Relaxed surfaces of RhNiAl2 (Fm-3m)

Miller indices refer to the conventional cell with roughly a = 5.8 Å. A slab's termination, or an adsorbate's site, needn't be the most stable one. Unless it was free, the lattice is the bulk crystal's, which may come from another functional.

A (110) slab (14 Al, 7 Ni and 7 Rh atoms), relaxed in PBEsol:
28
Lattice="4.1423 0 0 0 5.8581 0 0 0 26.7669" pbc="T T F"
Al 2.071 1.479 7.077
Al 2.071 4.379 7.077
Rh 0 0 7.257
Ni 0 2.929 7.317
Al 0 1.452 9.228
Al 0 4.406 9.228
Ni 2.071 0 9.282
Rh 2.071 2.929 9.291
Rh 0 0 11.315
Al 2.071 1.463 11.318
Ni 0 2.929 11.305
Al 2.071 4.395 11.318
Ni 2.071 0 13.383
Al 0 1.467 13.383
Rh 2.071 2.929 13.383
Al 0 4.391 13.383
Al 2.071 1.463 15.448
Al 2.071 4.395 15.448
Rh 0 0 15.452
Ni 0 2.929 15.462
Ni 2.071 0 17.485
Al 0 1.452 17.539
Rh 2.071 2.929 17.476
Al 0 4.406 17.539
Rh 0 0 19.51
Ni 0 2.929 19.45
Al 2.071 1.479 19.689
Al 2.071 4.379 19.689

A (331) slab (32 Al, 16 Ni and 16 Rh atoms), relaxed in PBEsol:
64
Lattice="8.2846 0 0 2.0712 9.0279 0 0 0 25.0915" pbc="T T F"
Ni 4.14 2.622 7.515
Al 2.074 1.351 7.581
Al 6.211 1.361 7.586
Rh 2.066 8.948 8.008
Rh 6.219 8.955 7.977
Al 4.15 7.535 8.074
Al 8.277 7.52 8.07
Al 4.14 4.78 8.662
Ni 2.064 6.211 8.657
Ni 6.22 6.216 8.664
Al 8.286 4.754 8.753
Rh 2.08 3.359 9.195
Rh 6.205 3.375 9.197
Al 8.283 1.943 9.415
Al 4.145 1.851 9.618
Ni 2.048 0.478 9.935
Ni 6.237 0.483 9.942
Al 2.073 8.079 10.238
Al 6.211 8.084 10.218
Rh 4.142 6.642 10.558
Rh 8.285 6.659 10.571
Al 2.074 5.228 10.84
Al 6.211 5.225 10.867
Ni 4.142 3.822 11.241
Ni 8.285 3.805 11.183
Al 2.065 2.385 11.502
Al 6.22 2.396 11.507
Rh 4.15 0.958 11.925
Rh 8.278 0.977 11.889
Al 4.135 8.547 12.214
Al 8.292 8.557 12.224
Ni 6.213 7.138 12.537
Ni 2.071 7.117 12.554
Al 4.149 5.707 12.877
Al 8.277 5.698 12.867
Rh 2.063 4.269 13.166
Rh 6.22 4.25 13.202
Al 4.149 2.842 13.589
Al 8.278 2.831 13.584
Ni 2.071 1.405 13.851
Ni 6.213 1.422 13.908
Al 0.002 0.002 14.224
Al 6.21 9.027 14.251
Rh 4.143 7.613 14.533
Rh 8.284 7.595 14.521
Al 2.073 6.171 14.874
Al 6.211 6.175 14.854
Ni 8.261 4.744 15.15
Ni 4.166 4.749 15.156
Al 2.068 3.376 15.474
Al 6.215 3.284 15.677
Rh 4.134 1.867 15.897
Rh 8.293 1.852 15.895
Al 6.212 0.473 16.339
Al 2.073 0.446 16.429
Ni 2.065 8.038 16.428
Ni 6.221 8.044 16.435
Al 4.135 6.719 17.018
Al 8.292 6.734 17.021
Rh 2.065 5.3 17.114
Rh 6.219 5.307 17.084
Al 4.14 3.876 17.51
Al 8.287 3.865 17.505
Ni 2.073 2.604 17.577

A (111) slab (20 Al, 10 Ni and 10 Rh atoms), relaxed in PBEsol:
40
Lattice="4.1423 0 0 0 7.1747 0 0 0 31.2509" pbc="T T F"
Ni 0 2.399 7.552
Al 2.071 1.171 7.955
Al 0 4.79 8.038
Rh 0 0.011 8.913
Rh 2.071 3.585 8.895
Al 2.071 5.981 9.581
Al 0 2.399 9.801
Ni 2.071 1.177 10.606
Ni 0 4.809 10.566
Al 0 -0.001 11.392
Al 2.071 3.592 11.378
Rh 2.071 5.973 12.21
Rh 0 2.4 12.267
Al 2.071 1.188 13.099
Al 0 4.792 13.095
Ni 2.071 3.587 13.914
Ni 0 7.173 13.915
Al 0 2.394 14.799
Al 2.071 5.977 14.768
Rh 2.071 1.196 15.625
Rh 0 4.783 15.625
Al 2.071 3.59 16.483
Al 0 7.173 16.452
Ni 0 2.393 17.336
Ni 2.071 5.979 17.337
Al 2.071 1.203 18.152
Al 0 4.774 18.156
Rh 2.071 3.593 19.041
Rh 0 7.167 18.984
Al 0 2.392 19.859
Al 2.071 5.975 19.873
Ni 2.071 1.215 20.645
Ni 0 4.757 20.685
Al 0 7.167 21.45
Al 2.071 3.585 21.67
Rh 0 2.381 22.338
Rh 2.071 5.982 22.356
Al 0 4.776 23.213
Al 2.071 1.22 23.296
Ni 0 7.167 23.698

A (211) slab (18 Al, 9 Ni and 9 Rh atoms), relaxed in PBEsol:
36
Lattice="4.1423 0 0 0 10.1465 0 0 0 23.9062" pbc="T T F"
Al 0 4.303 7.234
Al 0 9.389 7.215
Rh 0 6.888 7.31
Ni 0 1.804 7.409
Al 2.071 0.9 8.195
Al 2.071 6.005 8.241
Rh 2.071 3.436 8.361
Ni 2.071 8.552 8.403
Rh 0 0.054 9.597
Al 0 2.584 9.596
Ni 0 5.108 9.578
Al 0 7.643 9.573
Al 2.071 4.24 10.725
Al 2.071 9.315 10.747
Ni 2.071 1.684 10.764
Rh 2.071 6.763 10.754
Al 0 5.919 11.94
Al 0 0.845 11.967
Rh 0 3.382 11.953
Ni 0 8.455 11.953
Ni 2.071 5.08 13.143
Rh 2.071 0.002 13.153
Al 2.071 2.525 13.181
Al 2.071 7.596 13.159
Ni 0 1.656 14.328
Al 0 4.181 14.31
Rh 0 6.71 14.31
Al 0 9.268 14.334
Rh 2.071 3.329 15.545
Ni 2.071 8.359 15.503
Al 2.071 0.76 15.665
Al 2.071 5.864 15.711
Ni 0 4.96 16.498
Rh 0 10.023 16.596
Al 0 2.461 16.672
Al 0 7.522 16.691
